Relaxed crystal structures

LaMnRhO4 (P4/nmm), relaxed in r2SCAN+U:
{"group": "P4/nmm", "origin": 2, "cell": {"a": 4.282, "c": 9.73}, "sites": [["La", "2c", 0.25, 0.25, 0.3481], ["Mn", "2c", 0.25, 0.25, 0.78], ["Rh", "2a", 0.75, 0.25, 0], ["O", "2c", 0.25, 0.25, 0.5794], ["O", "2c", 0.25, 0.25, 0.9879], ["O", "4f", 0.75, 0.25, 0.2154]]}

LaMnRhO4 (Pnma), relaxed in r2SCAN+U:
{"group": "Pnma", "cell": {"a": 9.403, "b": 3.241, "c": 11.175}, "sites": [["La", "4c", 0.7688, 0.25, 0.6615], ["Mn", "4c", 0.41, 0.25, 0.1011], ["Rh", "4c", 0.4501, 0.25, 0.6137], ["O", "4c", 0.1826, 0.25, 0.1609], ["O", "4c", 0.1255, 0.25, 0.4663], ["O", "4c", 0.5328, 0.25, 0.7816], ["O", "4c", 0.419, 0.25, 0.4266]]}

LaMnRhO4 (P3), relaxed in r2SCAN+U:
{"group": "P3", "cell": {"a": 5.661, "c": 27.649}, "sites": [["La", "1a", 0, 0, 0], ["La", "1b", "1/3", "2/3", 0.0741], ["La", "1c", "2/3", "1/3", 0.1575], ["La", "1a", 0, 0, 0.2368], ["La", "1b", "1/3", "2/3", 0.3165], ["La", "1c", "2/3", "1/3", 0.3966], ["La", "1a", 0, 0, 0.4755], ["La", "1b", "1/3", "2/3", 0.5563], ["La", "1c", "2/3", "1/3", 0.6455], ["Rh", "1c", "2/3", "1/3", 0.0383], ["Rh", "1a", 0, 0, 0.1179], ["Rh", "1b", "1/3", "2/3", 0.1969], ["Rh", "1c", "2/3", "1/3", 0.277], ["Rh", "1a", 0, 0, 0.3568], ["Rh", "1b", "1/3", "2/3", 0.4369], ["Rh", "1c", "2/3", "1/3", 0.5172], ["Rh", "1a", 0, 0, 0.5946], ["Rh", "1b", "1/3", "2/3", 0.6778], ["Mn", "1a", 0, 0, 0.6904], ["Mn", "3d", 0.3471, 0.0001, 0.7683], ["Mn", "3d", 0.3201, -0.0045, 0.8637], ["Mn", "1b", "1/3", "2/3", 0.9487], ["Mn", "1c", "2/3", "1/3", 0.9421], ["O", "3d", 0.4191, -0.0011, -0.0036], ["O", "3d", 0.9279, 0.6779, 0.0756], ["O", "3d", 0.0764, 0.3331, 0.1574], ["O", "3d", 0.5881, 0.0001, 0.237], ["O", "3d", 0.7454, 0.6665, 0.317], ["O", "3d", 0.2541, 0.334, 0.3967], ["O", "3d", 0.4152, 0.0032, 0.4763], ["O", "3d", 0.9274, 0.675, 0.5548], ["O", "3d", 0.0726, 0.3399, 0.6358], ["O", "3d", 0.6405, -0.0107, 0.7198], ["O", "1a", 0, 0, 0.8091], ["O", "1b", "1/3", "2/3", 0.8122], ["O", "1c", "2/3", "1/3", 0.8109], ["O", "3d", 0.3405, 0.3429, 0.903]]}

LaMnRhO4 (P21/c), relaxed in r2SCAN+U:
{"group": "P2_1/c", "cell": {"a": 8.336, "b": 5.612, "c": 7.817, "beta": 108.28}, "sites": [["Mn", "4e", 0.4583, 0.7505, 0.0969], ["La", "4e", 0.1736, 0.2616, 0.0435], ["Rh", "4e", 0.8217, 0.2565, 0.2084], ["O", "4e", 0.1843, 0.8464, 0.043], ["O", "4e", 0.9705, 0.9577, 0.2907], ["O", "4e", 0.3918, 0.5577, 0.3068], ["O", "4e", 0.6747, 0.5524, 0.1277]]}

LaMnRhO4 (P21), relaxed in r2SCAN+U:
{"group": "P2_1", "cell": {"a": 16.785, "b": 5.437, "c": 7.833, "beta": 102.86}, "sites": [["Rh", "2a", 0.2684, 0.2535, 0.1249], ["Rh", "2a", 0.2679, 0.254, 0.6294], ["Rh", "2a", 0.0895, 0.75, 0.0422], ["Rh", "2a", 0.0893, 0.7531, 0.5429], ["La", "2a", 0.2434, 0.7265, 0.8634], ["La", "2a", 0.293, 0.7773, 0.3832], ["La", "2a", 0.1153, 0.2318, 0.3045], ["La", "2a", 0.0636, 0.2712, 0.78], ["Mn", "2a", 0.4065, 0.2789, 0.9556], ["Mn", "2a", 0.4253, 0.2714, 0.4568], ["Mn", "2a", 0.4431, 0.7495, 0.1958], ["Mn", "2a", 0.4408, 0.775, 0.7247], ["O", "2a", 0.1976, 0.939, 0.1411], ["O", "2a", 0.1973, 0.9406, 0.543], ["O", "2a", 0.1602, 0.4382, 0.0255], ["O", "2a", 0.1598, 0.4442, 0.6295], ["O", "2a", 0.0186, 0.061, 0.0582], ["O", "2a", 0.0186, 0.0643, 0.4585], ["O", "2a", 0.381, 0.0727, 0.2223], ["O", "2a", 0.3683, 0.0594, 0.611], ["O", "2a", 0.3371, 0.5608, 0.1188], ["O", "2a", 0.347, 0.5404, 0.7232], ["O", "2a", 0.2862, 0.1489, 0.8855], ["O", "2a", 0.2612, 0.3567, 0.3745], ["O", "2a", 0.0807, 0.6506, 0.2885], ["O", "2a", 0.1002, 0.8522, 0.7978], ["O", "2a", 0.5058, 0.5038, 0.076], ["O", "2a", 0.4524, 0.6491, 0.4698]]}

LaMnRhO4 (P-1), relaxed in r2SCAN+U:
{"group": "P-1", "cell": {"a": 5.495, "b": 5.557, "c": 27.588, "alpha": 90.33, "beta": 89.8, "gamma": 89.4}, "sites": [["Rh", "1c", 0, 0.5, 0], ["Rh", "1d", 0.5, 0, 0], ["O", "2i", 0.6963, 0.3021, 0.014], ["O", "2i", 0.8041, 0.8029, 0.0145], ["La", "2i", 0.9872, 0.0574, 0.0725], ["La", "2i", 0.5107, 0.5582, 0.0729], ["O", "2i", 0.0882, 0.4921, 0.0726], ["O", "2i", 0.4109, 0.9925, 0.0726], ["Rh", "2i", -0.0034, 0.5022, 0.1454], ["Rh", "2i", 0.4985, 0.0049, 0.1453], ["O", "2i", 0.6953, 0.304, 0.131], ["O", "2i", 0.8035, 0.8066, 0.1315], ["O", "2i", 0.3005, 0.7021, 0.1593], ["O", "2i", 0.1955, 0.2036, 0.1594], ["La", "2i", 0.0023, 0.9521, 0.216], ["La", "2i", 0.4824, 0.4542, 0.2193], ["O", "2i", 0.9125, 0.4958, 0.2184], ["O", "2i", 0.5669, 0.0161, 0.2187], ["Mn", "2i", -0.0082, 0.4993, 0.2893], ["Mn", "2i", 0.4929, -0.0133, 0.2889], ["O", "2i", 0.7001, 0.3114, 0.3067], ["O", "2i", 0.7943, 0.7923, 0.2943], ["O", "2i", 0.2611, 0.7071, 0.2739], ["O", "2i", 0.1947, 0.2049, 0.2793], ["La", "2i", 0.9886, 0.0314, 0.3561], ["Mn", "2i", 0.4865, 0.5268, 0.3626], ["O", "2i", 0.0928, 0.4958, 0.3554], ["O", "2i", 0.4421, 0.9356, 0.3561], ["Mn", "2i", 0.0045, 0.5062, 0.4258], ["Mn", "2i", 0.493, -0.0001, 0.4259], ["O", "2i", 0.6912, 0.3115, 0.4196], ["O", "2i", 0.806, 0.8133, 0.4255], ["O", "2i", 0.3117, 0.6882, 0.4337], ["O", "2i", 0.1889, 0.1883, 0.4309], ["Rh", "2i", 0.6748, 0.3254, 0.4956], ["Rh", "2i", 0.8203, 0.8227, 0.4981]]}

LaMnRhO4 (P-1), relaxed in r2SCAN+U:
{"group": "P-1", "cell": {"a": 5.483, "b": 5.483, "c": 27.846, "alpha": 89.09, "beta": 89.84, "gamma": 89.53}, "sites": [["Rh", "1c", 0, 0.5, 0], ["Rh", "1d", 0.5, 0, 0], ["O", "2i", 0.6971, 0.3016, 0.0156], ["O", "2i", 0.8035, 0.8025, 0.0158], ["La", "2i", 0.9919, 0.0463, 0.0729], ["La", "2i", 0.5074, 0.5463, 0.0733], ["O", "2i", 0.0771, 0.4973, 0.0722], ["O", "2i", 0.4229, 0.995, 0.0723], ["Mn", "2i", -0.001, 0.512, 0.1459], ["Mn", "2i", 0.5, 0.0141, 0.1459], ["O", "2i", 0.7251, 0.2879, 0.1356], ["O", "2i", 0.7759, 0.7895, 0.1371], ["O", "2i", 0.2732, 0.738, 0.1574], ["O", "2i", 0.2277, 0.2398, 0.1561], ["La", "2i", 0.0068, 0.9843, 0.2165], ["La", "2i", 0.4889, 0.4833, 0.2184], ["O", "2i", 0.927, 0.5027, 0.2206], ["O", "2i", 0.5627, 0.0314, 0.2208], ["Mn", "2i", -0.0034, 0.5126, 0.2888], ["Mn", "2i", 0.5032, 0.0041, 0.289], ["O", "2i", 0.706, 0.322, 0.3072], ["O", "2i", 0.8052, 0.8078, 0.2941], ["O", "2i", 0.2669, 0.7227, 0.2728], ["O", "2i", 0.2033, 0.221, 0.2791], ["La", "2i", 0.9989, 0.0406, 0.3567], ["Mn", "2i", 0.4962, 0.5338, 0.3601], ["O", "2i", 0.113, 0.4938, 0.355], ["O", "2i", 0.4394, 0.9255, 0.3554], ["Rh", "2i", 0.0054, 0.5159, 0.4253], ["Rh", "2i", 0.4928, 0.0096, 0.4258], ["O", "2i", 0.6755, 0.3366, 0.4195], ["O", "2i", 0.8228, 0.8365, 0.4265], ["O", "2i", 0.323, 0.6872, 0.4367], ["O", "2i", 0.174, 0.1879, 0.4328], ["Rh", "2i", 0.6723, 0.3301, 0.4937], ["Rh", "2i", 0.8272, 0.8273, 0.4975]]}

LaMnRhO4 (P-1), relaxed in r2SCAN+U:
{"group": "P-1", "cell": {"a": 6.574, "b": 6.672, "c": 8.171, "alpha": 90.87, "beta": 92.35, "gamma": 99.52}, "sites": [["La", "2i", 0.2486, 0.4946, 0.8766], ["La", "2i", 0.2549, 0.9947, 0.6369], ["Mn", "1a", 0, 0, 0], ["Mn", "1g", 0, 0.5, 0.5], ["Mn", "2i", 0.2621, 0.7685, 0.241], ["Rh", "1d", 0.5, 0, 0], ["Rh", "1h", 0.5, 0.5, 0.5], ["Rh", "2i", 0.2592, 0.2622, 0.2755], ["O", "2i", 0.0139, 0.1603, 0.8107], ["O", "2i", 0.0741, 0.237, 0.4625], ["O", "2i", 0.1321, 0.4999, 0.1788], ["O", "2i", 0.209, 0.8611, 0.9209], ["O", "2i", 0.2611, 0.6172, 0.5932], ["O", "2i", 0.3642, 0.0146, 0.356], ["O", "2i", 0.4133, 0.2646, 0.0731], ["O", "2i", 0.4809, 0.3182, 0.7034]]}
